Relaxed surfaces of SiCaF6 (R-3)

Miller indices refer to the conventional cell with roughly a = 5.3 Å, c = 13.6 Å. A slab's termination, or an adsorbate's site, needn't be the most stable one. Unless it was free, the lattice is the bulk crystal's, which may come from another functional.

A (01-12) slab (3 Ca, 18 F and 3 Si atoms), relaxed in r2SCAN:
24
Lattice="5.2136 0 0 0 5.4837 0 0 0 25.7503" pbc="T T F"
F 0.561 0.398 7.555
F 4.308 1.932 8.694
F 3.829 5.053 8.707
Si 5.195 0.52 9.071
Ca 2.592 3.275 9.194
F 1.314 1.487 9.54
F 0.826 4.591 9.548
F 4.626 0.65 10.684
F 3.228 3.411 11.306
F 1.256 2.624 12.415
F 1.796 4.954 12.453
Ca 0 0.79 12.875
Si 2.607 3.532 12.875
F 3.417 2.11 13.297
F 3.957 4.44 13.336
F 1.986 3.653 14.445
F 0.587 0.93 15.067
F 3.899 0.094 16.21
F 4.387 2.473 16.202
Ca 2.622 3.79 16.556
Si 0.019 1.061 16.679
F 1.384 2.011 17.043
F 0.905 5.133 17.056
F 4.653 1.183 18.195
